Relaxed structures: Fm-3m Ir(100) on Pm-3m BaZrO3(100)

9 cells of Ir(100) on 4 of BaZrO3(100), with [01-1] along [010]; the film is strained by +3.2% and +3.2% in the plane and −2.2% along its normal. The learned potential PET-MAD placed the film on the substrate, for up to three pairs of terminations. DFT then relaxed up to 6 Å on each side of the interface, with the rest of the substrate held and the rest of the film rigid, and the same atoms of each slab alone.

The interface (Ba20Ir63O60Zr20), relaxed in r2SCAN+rVV10:
163
Lattice="8.3894 0 0 0 8.3894 0 0 0 46.08" pbc="T T F"
O 2.089 2.092 6.876
O 6.283 2.092 6.876
O 2.089 6.287 6.876
O 6.283 6.287 6.876
Ba 0.007 0.002 7.026
Ba 4.201 0.002 7.026
Ba 0.007 4.197 7.026
Ba 4.201 4.197 7.026
Zr 2.098 2.097 8.918
O 4.193 2.091 8.944
Zr 6.293 2.097 8.918
O 8.388 2.091 8.944
O 2.095 4.192 8.944
O 6.29 4.192 8.944
Zr 2.098 6.291 8.918
O 4.193 6.285 8.944
Zr 6.293 6.291 8.918
O 8.388 6.285 8.944
O 2.095 8.387 8.944
O 6.29 8.387 8.944
Ba 0 -0.001 11.091
Ba 4.195 -0.001 11.091
O 2.097 2.096 11.068
O 6.292 2.096 11.068
Ba 0 4.194 11.091
Ba 4.195 4.194 11.091
O 2.097 6.29 11.068
O 6.292 6.29 11.068
O 2.097 0 13.158
O 6.292 0 13.158
O 0 2.097 13.158
Zr 2.097 2.097 13.158
O 4.195 2.097 13.158
Zr 6.292 2.097 13.158
O 2.097 4.195 13.158
O 6.292 4.195 13.158
O 0 6.292 13.158
Zr 2.097 6.292 13.158
O 4.195 6.292 13.158
Zr 6.292 6.292 13.158
Ba 0 0 15.255
Ba 4.195 0 15.255
O 2.097 2.097 15.255
O 6.292 2.097 15.255
Ba 0 4.195 15.255
Ba 4.195 4.195 15.255
O 2.097 6.292 15.255
O 6.292 6.292 15.255
O 2.097 0 17.353
O 6.292 0 17.353
O 0 2.097 17.353
Zr 2.097 2.097 17.353
O 4.195 2.097 17.353
Zr 6.292 2.097 17.353
O 2.097 4.195 17.353
O 6.292 4.195 17.353
O 0 6.292 17.353
Zr 2.097 6.292 17.353
O 4.195 6.292 17.353
Zr 6.292 6.292 17.353
Ba 0 0 19.45
Ba 4.195 0 19.45
O 2.097 2.097 19.45
O 6.292 2.097 19.45
Ba 0 4.195 19.45
Ba 4.195 4.195 19.45
O 2.097 6.292 19.45
O 6.292 6.292 19.45
O 2.106 0 21.459
O 6.284 0 21.459
O 0 2.108 21.459
Zr 2.08 2.08 21.54
Zr 6.31 2.08 21.54
O 0 6.282 21.459
Zr 2.08 6.31 21.54
Zr 6.31 6.31 21.54
O 4.195 2.097 21.59
O 2.098 4.195 21.589
O 6.292 4.195 21.589
O 4.195 6.293 21.589
Ba 4.195 4.195 23.514
Ba 4.195 0 23.619
O 1.901 1.901 23.65
O 6.489 1.901 23.65
Ba 0 4.195 23.618
O 1.901 6.489 23.65
O 6.489 6.489 23.65
Ba 0 0 23.695
O 4.195 2.118 25.24
O 2.118 4.195 25.241
O 6.272 4.195 25.24
O 4.195 6.272 25.241
Zr 2.204 2.203 25.689
Zr 6.187 2.203 25.689
Zr 2.203 6.186 25.689
Zr 6.187 6.186 25.689
O 2.232 0 25.988
O 6.159 0 25.988
O 0 2.231 25.988
O 0 6.159 25.988
Ir 2.749 0 28.009
Ir 5.641 0 28.009
Ir 0 2.749 28.009
Ir 0 5.641 28.009
Ir 0 0 28.177
Ir 2.813 2.813 28.282
Ir 5.577 2.813 28.282
Ir 2.813 5.577 28.282
Ir 5.577 5.577 28.282
Ir 4.195 1.317 29.896
Ir 1.383 1.383 29.928
Ir 7.008 1.383 29.928
Ir 1.317 4.195 29.896
Ir 7.073 4.195 29.896
Ir 1.383 7.008 29.928
Ir 7.008 7.008 29.928
Ir 4.195 7.073 29.896
Ir 4.195 4.195 30.015
Ir 0 0 31.82
Ir 2.777 0 31.817
Ir 5.613 0 31.817
Ir 0 2.777 31.817
Ir 2.786 2.786 31.812
Ir 5.604 2.786 31.812
Ir 0 5.613 31.817
Ir 2.786 5.604 31.812
Ir 5.604 5.604 31.812
Ir 1.399 1.399 33.697
Ir 4.195 1.399 33.697
Ir 6.992 1.399 33.697
Ir 1.399 4.195 33.697
Ir 4.195 4.195 33.697
Ir 6.992 4.195 33.697
Ir 1.399 6.992 33.697
Ir 4.195 6.992 33.697
Ir 6.992 6.992 33.697
Ir 0.001 0 35.584
Ir 2.798 0 35.584
Ir 5.594 0 35.584
Ir 0.001 2.797 35.584
Ir 2.798 2.797 35.584
Ir 5.594 2.797 35.584
Ir 0.001 5.593 35.584
Ir 2.798 5.593 35.584
Ir 5.594 5.593 35.584
Ir 1.401 1.396 37.474
Ir 4.197 1.396 37.474
Ir 6.994 1.396 37.474
Ir 1.401 4.193 37.474
Ir 4.197 4.193 37.474
Ir 6.994 4.193 37.474
Ir 1.401 6.989 37.474
Ir 4.197 6.989 37.474
Ir 6.994 6.989 37.474
Ir 0.005 2.792 39.231
Ir 2.801 2.792 39.231
Ir 5.598 2.792 39.231
Ir 0.005 5.589 39.231
Ir 2.801 5.589 39.231
Ir 5.598 5.589 39.231
Ir 0.005 8.385 39.231
Ir 2.801 8.385 39.231
Ir 5.598 8.385 39.231

The strained slab of Fm-3m Ir(100) alone (Ir63), relaxed in r2SCAN+rVV10:
63
Lattice="8.3894 0 0 0 8.3894 0 0 0 25.6" pbc="T T F"
Ir -0.001 0.001 7.274
Ir 2.796 0.001 7.274
Ir 5.592 0.001 7.274
Ir -0.001 2.797 7.274
Ir 2.796 2.797 7.274
Ir 5.592 2.797 7.274
Ir -0.001 5.594 7.274
Ir 2.796 5.594 7.274
Ir 5.592 5.594 7.274
Ir 1.398 1.399 9.027
Ir 4.194 1.399 9.027
Ir 6.991 1.399 9.027
Ir 1.398 4.196 9.027
Ir 4.194 4.196 9.027
Ir 6.991 4.196 9.027
Ir 1.398 6.992 9.027
Ir 4.194 6.992 9.027
Ir 6.991 6.992 9.027
Ir -0.001 0.001 10.912
Ir 2.796 0.001 10.912
Ir 5.592 0.001 10.912
Ir -0.001 2.798 10.912
Ir 2.796 2.798 10.912
Ir 5.592 2.798 10.912
Ir -0.001 5.594 10.912
Ir 2.796 5.594 10.912
Ir 5.592 5.594 10.912
Ir 1.397 1.4 12.798
Ir 4.194 1.4 12.798
Ir 6.99 1.4 12.798
Ir 1.397 4.196 12.798
Ir 4.194 4.196 12.798
Ir 6.99 4.196 12.798
Ir 1.397 6.993 12.798
Ir 4.194 6.993 12.798
Ir 6.99 6.993 12.798
Ir 0 0.001 14.686
Ir 2.797 0.001 14.686
Ir 5.593 0.001 14.686
Ir 0 2.798 14.686
Ir 2.797 2.798 14.686
Ir 5.593 2.798 14.686
Ir 0 5.594 14.686
Ir 2.797 5.594 14.686
Ir 5.593 5.594 14.686
Ir 1.399 1.397 16.576
Ir 4.196 1.397 16.576
Ir 6.992 1.397 16.576
Ir 1.399 4.194 16.576
Ir 4.196 4.194 16.576
Ir 6.992 4.194 16.576
Ir 1.399 6.99 16.576
Ir 4.196 6.99 16.576
Ir 6.992 6.99 16.576
Ir 0.004 2.793 18.332
Ir 2.8 2.793 18.332
Ir 5.596 2.793 18.332
Ir 0.004 5.59 18.332
Ir 2.8 5.59 18.332
Ir 5.596 5.59 18.332
Ir 0.004 8.386 18.332
Ir 2.8 8.386 18.332
Ir 5.596 8.386 18.332

The interface (Ba20Ir63O60Zr20), relaxed in r2SCAN+rVV10:
163
Lattice="8.3894 0 0 0 8.3894 0 0 0 46.08" pbc="T T F"
O 0.002 2.095 6.889
Zr 2.095 2.093 6.917
O 4.197 2.095 6.889
Zr 6.29 2.093 6.917
O 2.101 4.192 6.89
O 6.295 4.192 6.89
O 0.002 6.289 6.889
Zr 2.095 6.288 6.917
O 4.197 6.289 6.889
Zr 6.29 6.288 6.917
O 2.101 8.387 6.89
O 6.295 8.387 6.89
Ba 4.193 4.192 8.824
Ba 8.387 4.192 8.824
Ba 4.193 8.387 8.824
Ba 8.387 8.387 8.824
O 2.1 2.096 8.9
O 6.294 2.096 8.9
O 2.1 6.29 8.9
O 6.294 6.29 8.9
O 0.001 2.095 11.01
Zr 2.095 2.096 11.02
O 4.196 2.095 11.01
Zr 6.29 2.096 11.02
O 2.1 4.194 11.012
O 6.295 4.194 11.012
O 0.001 6.289 11.01
Zr 2.095 6.291 11.02
O 4.196 6.289 11.01
Zr 6.29 6.291 11.02
O 2.1 8.388 11.012
O 6.295 8.388 11.012
Ba 0 0 13.095
Ba 4.195 0 13.095
O 2.097 2.097 13.095
O 6.292 2.097 13.095
Ba 0 4.195 13.095
Ba 4.195 4.195 13.095
O 2.097 6.292 13.095
O 6.292 6.292 13.095
O 2.097 0 15.192
O 6.292 0 15.192
O 0 2.097 15.192
Zr 2.097 2.097 15.192
O 4.195 2.097 15.192
Zr 6.292 2.097 15.192
O 2.097 4.195 15.192
O 6.292 4.195 15.192
O 0 6.292 15.192
Zr 2.097 6.292 15.192
O 4.195 6.292 15.192
Zr 6.292 6.292 15.192
Ba 0 0 17.289
Ba 4.195 0 17.289
O 2.097 2.097 17.289
O 6.292 2.097 17.289
Ba 0 4.195 17.289
Ba 4.195 4.195 17.289
O 2.097 6.292 17.289
O 6.292 6.292 17.289
O 2.097 0 19.387
O 6.292 0 19.387
O 0 2.097 19.387
Zr 2.097 2.097 19.387
O 4.195 2.097 19.387
Zr 6.292 2.097 19.387
O 2.097 4.195 19.387
O 6.292 4.195 19.387
O 0 6.292 19.387
Zr 2.097 6.292 19.387
O 4.195 6.292 19.387
Zr 6.292 6.292 19.387
Ba 0 0.001 21.469
Ba 4.195 0 21.46
O 2.064 2.064 21.483
O 6.326 2.064 21.483
Ba 0 4.195 21.46
Ba 4.195 4.195 21.457
O 2.064 6.326 21.483
O 6.326 6.326 21.483
O 4.195 2.077 23.45
O 2.078 4.195 23.45
O 6.312 4.195 23.45
O 4.195 6.313 23.45
O 2.08 0 23.625
O 6.31 0 23.624
O 0.001 2.081 23.625
Zr 2.103 2.103 23.58
Zr 6.287 2.103 23.58
O 0.001 6.309 23.624
Zr 2.103 6.287 23.58
Zr 6.287 6.287 23.58
Ba 4.196 4.196 25.432
Ba 4.195 0.001 25.494
Ba 0.001 4.195 25.494
Ba -0.001 -0.001 25.558
O 2.255 2.255 25.677
O 6.137 2.255 25.677
O 2.255 6.137 25.677
O 6.138 6.137 25.677
Ir 2.471 2.471 27.755
Ir 5.922 2.471 27.755
Ir 2.471 5.922 27.755
Ir 5.922 5.922 27.755
Ir 2.793 0.002 28.33
Ir 5.6 0.002 28.33
Ir 0.002 2.794 28.33
Ir 0.002 5.6 28.33
Ir 0.002 0.002 28.482
Ir 4.197 4.196 28.72
Ir 4.197 1.718 29.828
Ir 1.719 4.197 29.828
Ir 6.675 4.197 29.828
Ir 4.197 6.674 29.827
Ir 1.501 1.501 30.036
Ir 6.893 1.501 30.036
Ir 1.501 6.893 30.036
Ir 6.893 6.893 30.036
Ir 0.002 0.003 31.809
Ir 2.854 0.003 31.789
Ir 5.54 0.003 31.789
Ir 0.002 2.854 31.789
Ir 0.002 5.541 31.789
Ir 2.826 2.826 31.859
Ir 5.567 2.826 31.859
Ir 2.826 5.568 31.859
Ir 5.567 5.568 31.859
Ir 1.4 1.401 33.689
Ir 4.197 1.401 33.689
Ir 6.993 1.401 33.689
Ir 1.4 4.197 33.689
Ir 4.197 4.197 33.689
Ir 6.993 4.197 33.689
Ir 1.4 6.994 33.689
Ir 4.197 6.994 33.689
Ir 6.993 6.994 33.689
Ir 0.003 0.002 35.577
Ir 2.8 0.002 35.577
Ir 5.596 0.002 35.577
Ir 0.003 2.799 35.577
Ir 2.8 2.799 35.577
Ir 5.596 2.799 35.577
Ir 0.003 5.595 35.577
Ir 2.8 5.595 35.577
Ir 5.596 5.595 35.577
Ir 1.402 1.398 37.467
Ir 4.199 1.398 37.467
Ir 6.995 1.398 37.467
Ir 1.402 4.195 37.467
Ir 4.199 4.195 37.467
Ir 6.995 4.195 37.467
Ir 1.402 6.991 37.467
Ir 4.199 6.991 37.467
Ir 6.995 6.991 37.467
Ir 0.007 2.795 39.223
Ir 2.803 2.795 39.223
Ir 5.599 2.795 39.223
Ir 0.007 5.591 39.223
Ir 2.803 5.591 39.223
Ir 5.599 5.591 39.223
Ir 0.007 8.388 39.223
Ir 2.803 8.388 39.223
Ir 5.599 8.388 39.223
